Relaxed structures: amorphous SiO2/HfO2 with an oxide layer of 75% B and 25% Sr

Each slab has the added oxide between SiO2 below and HfO2 above. Learned potentials melted, quenched and relaxed it. DFT then relaxed only its middle, for up to 12 steps.

A slab (B6Hf24O107Si24Sr2), relaxed in r2SCAN:
163
Lattice="10.5 0 0 0 10.5 0 0 0 29" pbc="T T F"
O 4.816 9.271 5.343
O 5.303 1.534 5.469
O 2.946 6.941 5.566
O 7.318 10.379 5.554
O 1.127 8.597 5.657
O 5.71 4.229 5.77
Si 5.718 0.02 5.916
O 1.994 0.681 5.986
O 0.053 6.23 6.133
O 5.503 6.865 6.051
Si 4.252 7.87 6.058
O 3.381 3.003 6.317
O 7.854 5.862 6.268
Si 1.434 7.113 6.251
O 9.991 10.393 6.26
O 0.699 2.908 6.426
Si 5.011 2.874 6.351
O 8.59 2.023 6.543
Si 1.025 9.971 6.485
Si 8.499 0.38 6.566
Si 6.28 5.552 6.557
Si 2.096 2.129 6.742
Si 9.253 5.872 7.101
Si 9.8 2.844 7.273
O 5.594 0.103 7.539
O 3.852 8.416 7.525
O 9.397 4.352 7.639
O 5.571 2.79 7.895
O 1.685 7.072 7.871
O 1.512 9.627 8.015
O 8.112 10.235 8.009
O 6.005 5.307 8.158
O 2.183 1.842 8.347
O 9.069 6.907 8.364
Si 2.499 8.381 8.407
O 10.091 1.973 8.61
Si 6.66 10.375 8.721
Si 5.738 3.947 9.034
Si 0.986 1.864 9.422
O 6.089 9.083 9.484
O 6.886 0.998 9.877
O 4.366 3.987 9.905
O 3.045 8.241 9.883
Si 9.114 7.068 10.019
O 6.932 3.736 10.113
O 0.912 0.56 10.382
O 1.135 3.166 10.357
O 10.348 8.103 10.424
O 7.691 7.588 10.719
O 9.431 5.719 10.822
Si 6.416 8.575 10.976
O 3.533 5.95 11.345
Si 3.46 7.549 11.275
Si 7.453 0.812 11.384
Si 4.066 4.435 11.443
O 9.053 0.887 11.547
O 5.005 8.037 11.624
Si 6.921 3.674 11.746
Si 0.133 0.61 11.81
Si 0.519 8.165 11.926
O 6.902 9.859 11.903
Si 1.33 3.288 11.964
O 2.131 7.957 12.126
O 2.937 3.528 12.179
O 5.493 4.311 12.24
O 6.871 2.071 12.265
O 8.225 4.312 12.385
O 0.482 4.519 12.5
Si 9.597 5.397 12.475
O 0.257 9.668 12.537
O 0.816 1.858 12.613
O 10.219 7.055 12.809
O 9.235 5.427 14.186
B 9.2 4.294 14.919
O 10.294 3.479 14.975
O 2.502 7.901 14.969
Sr 10.463 7.306 15.34
Sr 7.036 1.607 15.413
B 3.351 8.707 15.374
O 9.629 1.331 15.451
O 8.138 3.891 15.747
O 4.262 9.512 15.808
B 10.186 2.493 15.915
B 9.677 10.486 15.866
O 3.946 4.987 16.003
O 1.457 5.321 16.036
O 0.362 9.833 16.002
O 8.396 9.956 15.96
B 2.758 5.471 16.335
O 7.896 6.563 16.385
B 6.784 7.009 16.904
O 10.461 2.759 17.23
O 6.408 8.252 17.375
O 6.122 3.305 17.511
O 6.223 0.439 17.649
Hf 7.807 4.654 17.609
O 6.043 5.965 17.618
O 2.64 8.547 17.749
O 2.708 0.535 17.777
O 2.764 3.322 17.806
O 2.787 5.882 17.801
O 9.717 8.321 17.758
O 9.727 5.414 17.87
Hf 4.321 9.801 17.916
O 9.665 0.378 17.997
Hf 4.462 4.441 18
Hf 1.041 4.468 18.006
Hf 0.939 9.694 18.04
Hf 8.02 9.66 18.023
O 8.133 3.008 18.933
Hf 6.258 1.868 19.174
Hf 2.735 1.899 19.273
Hf 9.783 1.88 19.274
Hf 9.681 7.001 19.255
Hf 2.684 7.225 19.311
Hf 6.182 7.147 19.39
O 4.529 8.327 19.361
O 4.553 2.985 19.5
O 0.924 3.054 19.543
O 7.902 8.264 19.529
O 7.83 5.719 19.61
O 0.916 8.247 19.556
O 1.017 0.494 19.717
O 4.499 0.492 19.656
O 7.872 0.52 19.722
O 1.02 5.749 19.69
O 4.513 5.732 19.717
O 2.716 1.636 21.374
O 6.211 1.632 21.375
O 9.716 1.631 21.38
O 2.718 6.885 21.382
O 6.213 6.882 21.384
O 9.713 6.881 21.384
O 2.71 4.359 21.576
O 6.212 4.358 21.576
O 9.716 4.354 21.575
O 2.712 9.61 21.579
O 6.214 9.604 21.574
O 9.713 9.606 21.571
Hf 0.962 0.222 21.861
Hf 4.464 0.219 21.862
Hf 7.963 0.22 21.861
Hf 0.963 5.47 21.869
Hf 4.462 5.472 21.869
Hf 7.965 5.471 21.867
Hf 2.712 2.882 22.961
Hf 6.211 2.884 22.959
Hf 9.713 2.885 22.962
Hf 2.713 8.135 22.966
Hf 6.214 8.133 22.966
Hf 9.713 8.138 22.963
O 0.971 1.589 23.334
O 4.465 1.589 23.334
O 7.956 1.593 23.331
O 0.969 6.842 23.338
O 4.463 6.839 23.344
O 7.965 6.841 23.34
O 0.961 4.029 23.394
O 4.459 4.029 23.39
O 7.965 4.031 23.387
O 0.959 9.283 23.388
O 4.464 9.279 23.387
O 7.964 9.283 23.387

A slab (B6Hf24O107Si24Sr2), relaxed in r2SCAN:
163
Lattice="10.5 0 0 0 10.5 0 0 0 29" pbc="T T F"
O 3.835 1.949 5.365
O 5.42 7.312 5.364
O 4.566 9.791 5.447
O 7.179 9.641 5.525
O 4.214 4.76 5.612
O 2.009 0.063 5.798
O 2.869 7.014 5.903
O 0.617 8.298 5.856
Si 5.799 8.831 5.93
O 9.753 10.49 5.857
Si 3.579 0.453 6.008
O 0.619 5.64 5.991
Si 4.319 6.324 6.107
O 7.817 1.751 6.214
Si 3.627 3.347 6.211
Si 8.202 0.136 6.337
O 2.006 3.444 6.389
Si 0.658 9.84 6.353
O 9.778 3.491 6.499
Si 1.352 7.005 6.451
Si 0.667 4.243 6.821
Si 8.435 2.931 7.199
O 5.976 8.555 7.523
O 3.978 0.544 7.586
O 4.425 3.103 7.607
O 7.401 4.099 7.722
O 4.625 6.351 7.71
O 8.092 10.269 7.932
O 0.725 9.852 7.962
O 1.272 7.04 8.085
Si 4.677 1.736 8.445
O 0.771 4.534 8.42
Si 5.634 7.336 8.536
O 8.822 2.155 8.566
O 6.238 1.427 8.769
Si 7.788 0.97 8.98
O 6.863 6.361 8.986
Si 7.008 4.742 9.187
Si 1.107 5.905 9.207
Si 1.195 10.026 9.499
O 1.341 1.135 9.703
O 3.906 1.842 9.834
O 4.978 8.023 9.843
O 2.654 9.315 9.751
O 5.648 4.181 9.94
O 2.512 5.765 10.009
O 8.177 4.337 10.239
O 10.443 6.233 10.277
O 8.165 0.658 10.503
Si 3.933 8.944 10.636
O 0.183 9.427 10.614
O 1.739 3.519 10.978
Si 1.442 1.949 11.1
Si 4.146 1.308 11.336
O 4.661 10.263 11.271
Si 2.441 4.915 11.397
Si 5.333 3.969 11.546
Si 8.989 1.169 11.815
O 0.019 1.733 11.796
Si 8.133 4.114 11.861
Si 10.396 6.187 11.913
O 3.471 8.032 11.937
O 2.669 1.344 12.009
O 5.174 2.385 11.961
O 3.95 4.727 11.957
O 8.242 2.54 12.296
O 6.626 4.551 12.335
Si 10.431 9.221 12.258
O 9.315 5.067 12.418
O 1.411 5.722 12.367
O 9.966 7.649 12.441
O 9.169 10.278 12.654
B 3.832 7.957 13.174
O 1.161 9.587 13.163
O 4.273 7.851 14.316
O 1.716 3.418 14.373
B 0.48 3.951 14.746
Sr 0.974 0.61 14.893
O 0.208 5.233 14.943
O 10.07 2.907 14.978
O 7.596 6.567 15.216
O 3.16 1.878 15.333
B 2.674 3.17 15.365
O 6.184 0.962 15.944
Hf 9.286 6.328 15.904
B 9.12 2.919 16.004
O 9.837 8.317 15.968
O 2.945 4.099 16.311
Sr 5.854 7.716 16.255
Hf 4.315 0.65 16.464
O 8.828 1.707 16.523
O 8.626 4.108 16.476
O 2.969 9.535 16.494
B 9.674 9.126 17.021
Hf 7.326 0.878 17.573
O 8.533 9.628 17.588
O 0.346 9.481 17.747
O 5.665 9.856 17.741
O 4.198 1.843 17.944
O 0.9 3.075 17.93
O 6.198 5.989 17.905
O 8.968 6.255 17.898
O 1.185 6.394 17.884
Hf 2.179 8.332 17.94
Hf 2.165 4.586 18.097
O 6.731 2.788 18.16
Hf 7.615 4.629 18.23
O 3.785 7.25 18.359
O 2.975 9.842 19.137
O 3.868 4.438 19.204
O 9.174 1.118 19.372
Hf 5.099 2.737 19.495
Hf 10.326 2.764 19.548
Hf 5.085 6.226 19.502
Hf 10.235 6.401 19.507
O 9.104 4.349 19.567
Hf 9.927 9.7 19.612
Hf 5.041 9.855 19.607
B 2.637 0.536 19.762
O 6.312 0.913 19.902
O 9.05 8.01 19.889
O 1.098 8.098 19.904
O 1.316 0.917 19.965
O 6.334 4.535 20.032
O 1.133 4.631 20.011
O 5.919 8.064 20.035
O 3.716 1.167 20.277
O 5.166 2.804 21.677
O 10.42 2.789 21.678
O 5.169 6.294 21.677
O 10.424 6.292 21.679
O 5.168 9.792 21.67
O 10.417 9.797 21.672
O 2.444 2.799 21.876
O 7.694 2.798 21.871
O 2.447 6.296 21.872
O 7.699 6.292 21.866
O 2.444 9.797 21.865
O 7.691 9.794 21.876
Hf 1.329 1.046 22.159
Hf 6.582 1.046 22.158
Hf 1.331 4.547 22.164
Hf 6.578 4.547 22.162
Hf 1.332 8.047 22.156
Hf 6.581 8.041 22.158
Hf 3.915 2.798 23.262
Hf 9.165 2.793 23.26
Hf 3.917 6.297 23.262
Hf 9.165 6.292 23.259
Hf 3.915 9.796 23.253
Hf 9.168 9.793 23.258
O 5.208 1.048 23.625
O 10.459 1.041 23.632
O 5.209 4.549 23.636
O 10.458 4.542 23.634
O 5.209 8.047 23.629
O 10.459 8.048 23.626
O 2.768 1.045 23.684
O 8.019 1.047 23.686
O 2.768 4.55 23.693
O 8.017 4.547 23.688
O 2.768 8.05 23.683
O 8.018 8.039 23.686

A slab (B6Hf24O107Si24Sr2), relaxed in r2SCAN:
163
Lattice="10.5 0 0 0 10.5 0 0 0 29" pbc="T T F"
O 3.696 0.195 5.392
O 1.957 2.213 5.43
O 0.95 10.071 5.479
O 6.264 9.827 5.593
O 7.103 7.134 5.766
O 8.821 9.131 5.775
Si 2.177 0.62 5.852
O 6.562 4.452 5.86
O 1.336 4.87 5.946
O 9.173 5.46 5.856
O 0.394 7.495 6.107
Si 5.102 0.3 6.249
O 3.919 3.954 6.205
Si 7.304 8.705 6.22
Si 2.313 3.588 6.296
Si 7.601 5.665 6.303
Si 10.387 9.056 6.263
O 5.554 1.892 6.368
Si 0.138 5.901 6.457
Si 5.445 3.518 6.663
O 2.238 0.575 7.461
O 4.855 10.169 7.733
O 2.057 3.175 7.844
O 6.982 8.707 7.834
O 10.259 9.547 7.806
O 7.612 5.646 7.925
O 0.058 5.784 8.071
O 5.776 3.847 8.253
Si 1.889 1.726 8.528
O 4.657 7.613 8.638
Si 5.565 8.991 8.599
O 1.958 7.311 8.726
O 0.335 1.472 8.925
Si 6.919 4.729 9.057
Si 10.296 10.442 9.134
Si 0.634 6.582 9.314
Si 3.371 7.157 9.501
O 8.121 3.938 9.744
O 8.81 10.321 9.779
O 2.87 1.752 9.854
O 3.531 5.591 9.877
O 5.74 9.434 10.095
O 6.127 5.575 10.174
O 0.783 9.807 10.308
O 0.073 6.594 10.715
Si 4.743 5.134 10.878
O 3.205 7.956 10.902
O 7.862 1.781 11.033
O 4.629 3.534 10.969
Si 3.811 2.14 11.146
Si 8.231 3.329 11.239
Si 8.369 0.302 11.283
O 4.822 0.915 11.481
Si 5.604 10.004 11.59
O 9.781 3.42 11.779
Si 0.611 9.895 11.935
O 7.148 10.078 12.056
O 9.671 0.091 12.227
O 4.6 6.124 12.205
O 7.175 3.95 12.264
Si 3.922 7.633 12.319
O 3 2.474 12.506
O 4.865 8.924 12.543
O 1.735 0.303 12.655
O 0.697 8.505 12.719
Si 9.9 3.176 13.387
Si 2.078 1.628 13.513
O 2.951 7.492 13.614
O 8.675 2.256 13.846
O 0.79 2.523 13.862
O 0.698 6.256 14.042
Si 1.35 7.737 13.973
O 9.591 4.58 14.139
B 9.881 5.906 14.066
O 8.892 6.857 14.081
Hf 6.949 3.445 14.223
B 7.542 6.637 14.277
O 6.626 7.689 14.297
O 6.985 5.454 14.531
O 6.26 1.474 14.837
O 2.812 1.276 14.914
O 5.06 3.739 15.149
Sr 4.665 6.085 15.296
O 1.213 8.448 15.4
B 6.488 8.437 15.47
Sr 8.544 0.633 15.607
O 5.224 8.523 15.983
O 7.645 8.882 16.037
O 7.605 3.314 16.138
B 2.61 0.996 16.252
Hf 5.422 2.251 16.376
O 1.539 0.449 16.837
O 3.664 1.328 17.129
Hf 0.944 8.864 17.337
O 3.661 6.499 17.531
O 9.684 9.809 17.454
O 6.813 1.352 17.643
O 9.655 1.88 17.614
O 6.565 6.862 17.683
O 10.051 7.275 17.757
O 2.888 9.103 17.878
Hf 8.137 3.025 17.998
Hf 4.717 8.304 17.99
Hf 8.195 8.428 18.005
O 5.888 3.738 18.122
O 6.422 9.288 18.256
O 2.54 3.942 18.646
O 0.213 4.149 18.885
Hf 2.818 0.406 19.011
B 1.346 3.401 18.989
O 8.243 4.789 18.981
Hf 9.886 0.634 19.173
B 5.116 3.441 19.229
Hf 3.103 5.786 19.275
Hf 6.509 5.782 19.283
Hf 9.978 5.969 19.3
O 1.053 9.951 19.315
Hf 6.483 0.403 19.385
O 8.336 9.894 19.549
O 4.544 10.081 19.462
O 1.299 2.1 19.564
O 4.896 2.172 19.684
O 1.351 6.781 19.681
O 8.168 1.956 19.806
O 4.776 7.162 19.762
O 8.215 7.16 19.753
O 4.782 4.589 19.901
O 2.994 0.781 21.416
O 6.499 0.781 21.416
O 9.998 0.781 21.417
O 3.002 6.032 21.416
O 6.503 6.031 21.412
O 9.999 6.03 21.415
O 3.003 3.309 21.616
O 6.505 3.31 21.613
O 10.002 3.309 21.614
O 3.002 8.56 21.61
O 6.5 8.559 21.607
O 10.002 8.559 21.61
Hf 1.251 2.197 21.901
Hf 4.754 2.199 21.9
Hf 8.252 2.196 21.902
Hf 1.252 7.448 21.897
Hf 4.751 7.447 21.895
Hf 8.251 7.447 21.895
Hf 3.003 4.783 23.002
Hf 6.505 4.786 23
Hf 10.002 4.783 23.002
Hf 3 10.034 23
Hf 6.5 10.032 22.999
Hf 10 10.033 23
O 1.249 0.829 23.374
O 4.748 0.83 23.372
O 8.25 0.83 23.377
O 1.251 3.637 23.43
O 4.755 3.639 23.427
O 8.253 3.64 23.427
O 1.253 6.078 23.37
O 4.754 6.079 23.369
O 8.252 6.082 23.373
O 1.251 8.888 23.422
O 4.751 8.887 23.423
O 8.249 8.889 23.419

A slab (B6Hf24O107Si24Sr2), relaxed in r2SCAN:
163
Lattice="10.5 0 0 0 10.5 0 0 0 29" pbc="T T F"
O 8.274 3.358 5.336
O 6.327 1.685 5.418
O 5.627 4.313 5.652
O 10.084 5.055 5.745
O 4.597 10.316 5.777
O 1.891 0.118 5.876
Si 6.782 3.162 5.908
O 0.167 2.249 6.051
Si 9.652 3.538 6.192
O 1.067 7.062 6.198
O 9.02 7.674 6.218
O 9.786 10.264 6.177
Si 5.993 0.391 6.345
O 7.184 9.766 6.28
O 3.271 8.268 6.417
O 3.303 5.57 6.493
Si 3.222 9.884 6.498
Si 0.534 0.724 6.58
Si 10.114 6.482 6.556
Si 8.67 9.215 6.708
Si 4.653 4.762 6.917
Si 2.508 6.942 6.91
O 6.888 3.154 7.536
O 4.352 3.371 7.754
O 9.363 3.619 7.775
O 5.704 0.952 7.869
O 5.41 5.811 7.883
O 3.261 10.345 8.05
O 9.987 6.098 8.148
O 0.81 0.624 8.209
Si 5.638 2.513 8.342
O 8.748 9.251 8.33
O 2.224 7.022 8.502
Si 9.175 4.836 8.814
O 6.569 7.898 8.828
Si 2.168 0.381 9.099
O 7.698 5.417 9.078
Si 6.348 6.304 9.083
Si 7.755 8.77 9.541
O 2.686 1.886 9.627
O 5.882 3.015 9.829
Si 3.218 6.289 9.766
O 2.653 4.733 9.879
O 4.907 6.239 10.079
O 9.87 4.438 10.194
O 2.099 9.884 10.387
O 7.096 9.971 10.439
Si 2.556 3.229 10.561
O 8.442 7.766 10.606
O 2.75 7.309 10.935
O 4.629 9.204 10.923
Si 5.388 2.754 11.32
Si 3.045 8.874 11.26
O 5.346 1.18 11.441
O 1.164 3.009 11.358
Si 5.842 10.159 11.463
O 3.857 3.256 11.611
Si 10.387 3.988 11.653
O 8.147 5.589 12.045
Si 8.025 7.212 12.091
O 9.107 3.308 12.443
O 6.37 3.513 12.351
O 0.565 5.167 12.528
O 6.489 7.446 12.46
Si 7.796 4.226 12.858
O 3.075 8.892 12.879
O 9.106 7.924 13.057
O 6.034 9.928 13.059
Hf 4.875 8.044 13.481
O 0.579 0.421 13.668
B 9.913 0.319 14.04
Si 0.761 5.525 14.111
O 0.505 7.141 14.225
B 9.633 7.408 14.225
Sr 4.388 3.65 14.355
O 7.483 4.54 14.386
O 4.3 6.331 14.372
O 8.711 0.164 14.509
O 2.3 5.24 14.597
O 3.986 1.267 14.662
Hf 5.607 0.319 14.999
O 10.231 4.684 14.968
B 3.123 6.29 15.094
O 4.77 8.975 15.125
Sr 2.268 9.813 15.186
O 6.513 2.168 15.261
O 8.86 7.069 15.253
B 8.627 10.08 15.832
Hf 8.574 5.201 15.989
O 2.747 7.082 16.1
B 6.493 3.032 16.281
O 7.374 10.083 16.338
O 9.758 9.653 16.384
O 5.283 3.527 16.809
O 5.122 0.262 17.035
O 7.562 3.545 16.96
O 0.369 2.137 17.059
O 7.131 6.318 17.08
O 2.483 0.96 17.248
B 1.7 2.101 17.22
O 2.518 3.215 17.484
O 1.553 9.109 17.464
O 9.637 4.642 17.663
Hf 4.299 1.919 17.876
Hf 2.511 7.354 18.153
Hf 6.683 10.42 18.303
O 3.77 5.815 18.394
Si 7.641 7.08 18.388
Hf 10.185 9.36 18.386
O 9.289 7.412 18.455
O 8.649 0.378 18.57
O 6.312 1.896 18.581
Hf 9.825 2.112 18.765
Hf 6.493 3.979 18.835
O 7.017 8.476 18.911
O 1.249 5.958 18.997
Hf 2.645 4.443 19.125
O 0.601 0.576 19.237
O 3.737 8.542 19.156
Hf 2.495 10.164 19.171
Hf 9.817 5.439 19.349
O 4.024 0.838 19.466
O 4.482 3.464 19.475
O 7.666 5.813 19.46
O 8.203 3.225 19.598
O 0.708 3.41 19.613
O 1.034 8.462 19.658
O 2.633 4.504 21.231
O 6.135 4.508 21.232
O 9.626 4.509 21.233
O 2.633 9.753 21.226
O 6.134 9.757 21.228
O 9.625 9.757 21.227
O 2.636 1.978 21.422
O 6.138 1.98 21.427
O 9.636 1.981 21.425
O 2.636 7.227 21.424
O 6.136 7.229 21.428
O 9.634 7.23 21.425
Hf 0.886 3.093 21.713
Hf 4.386 3.093 21.713
Hf 7.886 3.098 21.716
Hf 0.886 8.341 21.709
Hf 4.388 8.342 21.71
Hf 7.885 8.347 21.713
Hf 2.636 0.506 22.809
Hf 6.137 0.507 22.813
Hf 9.635 0.508 22.811
Hf 2.636 5.756 22.814
Hf 6.137 5.758 22.817
Hf 9.634 5.759 22.817
O 0.887 1.653 23.238
O 4.385 1.653 23.239
O 7.887 1.655 23.24
O 0.884 4.463 23.184
O 4.386 4.462 23.187
O 7.883 4.464 23.195
O 0.886 6.905 23.239
O 4.385 6.905 23.241
O 7.887 6.906 23.242
O 0.883 9.712 23.179
O 4.385 9.712 23.181
O 7.884 9.713 23.189

A slab (B6Hf24O107Si24Sr2), relaxed in r2SCAN:
163
Lattice="10.5 0 0 0 10.5 0 0 0 29" pbc="T T F"
O 10.432 10.447 5.15
O 0.204 5.222 5.248
O 2.629 0.649 5.25
O 7.85 9.579 5.273
O 0.784 2.546 5.428
O 2.8 4.302 5.367
O 8.093 5.905 5.439
O 5.471 4.987 5.479
O 6.049 7.687 5.632
O 9.876 7.841 5.601
O 5.212 10.276 5.646
Si 1.084 0.961 5.731
Si 1.238 4.073 5.829
Si 9.383 9.387 5.843
Si 6.55 6.152 5.946
Si 9.622 6.257 5.948
O 4.524 2.376 5.963
Si 6.425 9.243 6.031
Si 4.026 0.804 6.119
Si 4.257 4.004 6.062
O 1.032 0.646 7.319
O 1.184 4.244 7.441
O 9.28 9.691 7.448
O 6.723 6.075 7.54
O 4.113 4.438 7.62
O 9.85 6.064 7.567
O 6.734 9.429 7.633
O 3.598 0.367 7.652
Si 2.177 0.593 8.441
Si 8.024 10.09 8.396
O 7.815 1.216 8.487
Si 0.467 5.274 8.461
O 1.51 6.571 8.69
O 5.628 2.714 8.766
O 1.825 9.443 8.865
Si 4.758 4.05 9.065
Si 6.437 6.436 9.074
O 5.196 7.456 9.356
Si 1.474 8.005 9.483
Si 6.893 2.036 9.566
O 7.882 6.961 9.599
O 5.839 5.076 9.707
O 2.174 1.43 9.764
O 10.465 4.796 9.897
O 8.286 9.521 9.865
O 3.574 3.886 10.142
O 10.446 7.999 10.151
O 7.793 3.14 10.342
Si 8.825 8.076 10.32
O 4.535 9.696 10.33
Si 4.297 8.115 10.525
O 2.704 7.765 10.59
O 6.392 1.007 10.719
Si 5.153 0.244 11.39
Si 2.371 1.154 11.404
Si 0.257 4.871 11.512
Si 2.937 3.884 11.631
O 3.991 1.282 11.728
O 1.832 5.081 11.744
Si 8.198 3.716 11.796
O 1.946 2.634 11.92
O 7.796 5.298 11.944
O 8.45 7.914 11.89
O 9.817 3.655 12.028
O 4.853 7.723 12.02
O 1.722 10.353 11.966
O 10.218 6.172 12.374
Si 8.629 6.491 12.635
O 4.087 4.137 12.719
O 5.54 9.905 12.764
O 7.472 2.953 12.986
B 5.312 8.553 13.018
Sr 1.47 8.418 13.237
O 8.389 0.751 13.855
B 3.919 4.027 14.092
O 8.296 6.645 14.203
O 5.44 8.09 14.287
O 8.112 9.005 14.331
Si 7.761 2.153 14.356
B 8.919 10.106 14.354
O 3.134 3.01 14.552
O 10.231 9.955 14.724
O 4.488 4.947 14.879
B 8.124 7.798 14.951
O 6.366 2.125 15.184
O 2.677 7.192 15.243
O 2.502 9.593 15.208
O 1.06 2.042 15.258
B 2.41 2.26 15.404
O 8.751 2.811 15.466
Hf 4.645 6.756 15.594
Sr 5.106 10.479 15.671
B 2.644 8.385 16.061
Hf 0.959 0.001 16.223
O 7.951 7.695 16.28
O 3.061 1.471 16.365
O 7.518 0.281 16.64
Hf 10.341 3.198 16.744
O 3.958 8.399 16.767
O 1.54 4.262 17.026
O 5.9 6.217 17.05
O 1.538 8.529 17.049
Hf 7.103 2.256 17.14
O 9.458 4.962 17.091
O 9.937 9.867 17.559
O 0.821 1.473 17.683
Hf 7.968 6.03 17.659
O 5.39 1.578 17.839
Hf 7.896 9.307 17.838
O 6.94 4.123 17.943
O 8.985 2.341 18.123
Hf 3.467 1.716 18.345
O 6.028 8.955 18.254
O 4.076 3.768 18.42
O 9.059 7.576 18.52
Hf 2.321 4.815 18.683
Hf 0.402 8.184 18.74
O 3.845 6.415 18.789
Hf 5.445 5.139 18.892
Hf 4.284 8.499 18.876
O 3.491 10.298 18.852
Hf 9.953 0.853 19.099
O 1.336 6.516 19.297
O 1.974 2.933 19.403
O 7.039 6.317 19.529
O 0.953 9.935 19.566
O 8.195 10.358 19.55
O 5.257 8.452 20.78
O 0.09 1.332 21.017
O 5.335 4.991 20.967
O 0.291 4.734 21.096
O 0.146 8.111 21.057
O 2.672 8.272 21.128
O 5.484 1.306 21.185
O 2.749 4.81 21.187
O 2.689 1.154 21.273
Hf 1.849 3.017 21.415
Hf 1.642 6.472 21.434
Hf 6.675 9.967 21.421
O 7.944 4.51 21.477
Hf 1.56 9.968 21.498
Hf 6.885 6.337 21.605
O 7.92 8.362 21.648
O 7.995 0.878 22.073
Hf 4.159 8.245 22.542
Hf 6.796 2.815 22.563
Hf 9.523 4.696 22.661
Hf 4.278 4.946 22.696
Hf 9.581 8.037 22.699
Hf 4.211 1.058 22.795
Hf 9.756 1.358 22.794
O 0.519 3.022 22.941
O 3.435 3.022 22.866
O 0.329 6.448 23.003
O 3.015 6.563 23.032
O 5.507 6.774 22.979
O 5.454 9.781 22.991
O 8.389 6.388 23.122
O 2.904 9.905 23.104
O 10.427 9.933 23.147
O 8.606 2.968 23.503
O 5.967 4.301 23.483
O 5.737 1.749 23.803

A slab (B6Hf24O107Si24Sr2), relaxed in r2SCAN:
163
Lattice="10.5 0 0 0 10.5 0 0 0 29" pbc="T T F"
O 8.019 7.15 5.322
O 6.321 9.27 5.427
O 5.318 6.712 5.574
O 4.869 4.063 5.715
O 8.17 0.663 5.777
O 5.598 1.404 5.949
Si 6.573 7.713 5.9
O 0.346 6.641 5.969
O 3.066 2.214 6.127
Si 6.651 0.181 6.214
O 2.818 5.676 6.22
Si 4.449 5.534 6.314
O 0.367 1.914 6.365
Si 4.62 2.615 6.447
Si 9.285 6.987 6.361
O 8.524 3.012 6.546
Si 9.27 1.555 6.642
O 1.88 10.378 6.692
Si 1.857 1.486 6.924
Si 1.638 6.504 6.971
O 9.398 8.479 7.013
O 8.886 5.684 7.243
O 2.342 7.92 7.291
O 6.735 7.722 7.52
Si 8.494 4.187 7.659
O 6.513 10.289 7.812
O 4.791 5.529 7.91
Si 1.972 9.331 7.926
O 9.37 0.597 7.966
O 4.869 2.918 8.049
Si 9.541 9.507 8.269
O 7.057 4.287 8.359
O 1.124 5.967 8.438
O 2.27 1.735 8.512
Si 6.81 8.898 8.63
O 9.59 3.572 8.687
Si 5.484 4.293 8.704
O 0.569 9.319 8.762
O 3.149 9.835 8.918
O 8.338 9.034 9.237
Si 3.053 0.821 9.597
O 5.936 8.7 9.935
Si 1.158 5.894 10.057
O 4.536 1.145 10.221
O 5.114 4.565 10.239
Si 9.753 3.564 10.309
O 4.002 7.123 10.444
O 2.503 5.062 10.458
O 10.436 5.002 10.596
Si 3.971 5.555 10.838
O 1.035 7.329 10.839
O 0.125 2.352 10.994
O 2.393 0.725 11.097
O 8.329 3.557 11.132
Si 4.953 8.262 11.112
Si 3.962 0.627 11.723
O 4.27 9.511 11.821
O 5.697 7.435 12.326
O 4.313 5.468 12.44
Si 0.688 7.554 12.427
Si 0.49 2.296 12.61
O 9.594 7.482 12.706
O 1.476 3.577 12.838
Si 8.381 3.715 12.758
O 4.322 1.426 12.999
O 9.02 5.206 13.036
B 5.205 6.362 12.994
O 1.447 6.307 13.129
O 1.194 8.929 13.107
O 9.549 2.681 13.325
B 8.797 6.534 13.266
O 1.044 1.012 13.441
O 7.156 3.525 13.735
Si 1.507 4.877 13.819
O 7.8 6.936 14.098
Sr 4.805 3.306 14.165
O 5.598 6.033 14.258
Si 1.194 10.091 14.255
O 2.87 4.7 14.698
B 6.841 6.262 14.794
O 0.441 4.662 15.036
O 2.535 9.95 15.197
O 10.414 10.094 15.283
Sr 8.805 3.715 15.766
O 7.076 5.788 16.035
B 3.286 9.249 16.153
O 3.36 2.485 16.327
Hf 1.917 3.847 16.267
O 3.289 7.905 16.282
O 10.15 8.021 16.431
B 9.954 9.343 16.352
O 0.483 2.576 16.726
O 4.041 10.014 17.103
O 9.319 10.082 17.414
O 1.784 5.236 17.705
O 4.899 5.175 17.834
Hf 3.371 1.261 17.884
O 8.831 5.185 17.852
Hf 6.794 6.366 17.95
O 8.463 2.442 17.991
Hf 3.417 6.864 18.012
O 5.334 7.734 18.018
O 1.549 0.326 18.054
Hf 10.19 1.393 18.11
Hf 10.158 6.888 18.119
O 1.55 7.699 18.233
O 8.276 7.699 18.158
O 5.32 2.014 18.395
O 3.048 2.994 19.099
B 6.387 1.759 19.22
Hf 8.639 3.934 19.401
Hf 4.911 4.01 19.413
Hf 1.583 9.316 19.442
Hf 5.098 9.268 19.407
Hf 8.524 9.311 19.41
O 0.005 2.958 19.489
Hf 1.542 4.288 19.524
O 6.753 0.48 19.592
O 3.414 8.201 19.619
O 6.821 5.37 19.727
O 10.218 8.265 19.661
O 3.474 0.241 19.821
O 10.167 0.279 19.883
O 6.786 2.891 19.893
O 3.33 5.454 19.903
O 10.376 5.531 19.866
O 6.797 8.502 20.003
O 1.573 4.377 21.53
O 5.068 4.379 21.532
O 8.577 4.381 21.532
O 1.568 9.628 21.525
O 5.078 9.629 21.526
O 8.572 9.631 21.525
O 1.576 1.657 21.713
O 5.071 1.657 21.718
O 8.574 1.656 21.718
O 1.574 6.903 21.723
O 5.073 6.905 21.72
O 8.571 6.905 21.721
Hf 3.323 0.539 22.004
Hf 6.822 0.54 22.006
Hf 10.324 0.537 22.005
Hf 3.322 5.786 22.015
Hf 6.821 5.789 22.012
Hf 10.322 5.787 22.015
Hf 1.575 3.121 23.111
Hf 5.072 3.122 23.113
Hf 8.576 3.122 23.111
Hf 1.573 8.372 23.109
Hf 5.074 8.374 23.109
Hf 8.572 8.376 23.11
O 3.322 1.969 23.538
O 6.822 1.975 23.534
O 10.326 1.972 23.532
O 3.318 4.412 23.489
O 6.823 4.415 23.483
O 10.327 4.415 23.489
O 3.325 7.223 23.541
O 6.821 7.226 23.538
O 10.321 7.225 23.538
O 3.32 9.663 23.472
O 6.825 9.668 23.481
O 10.322 9.666 23.48
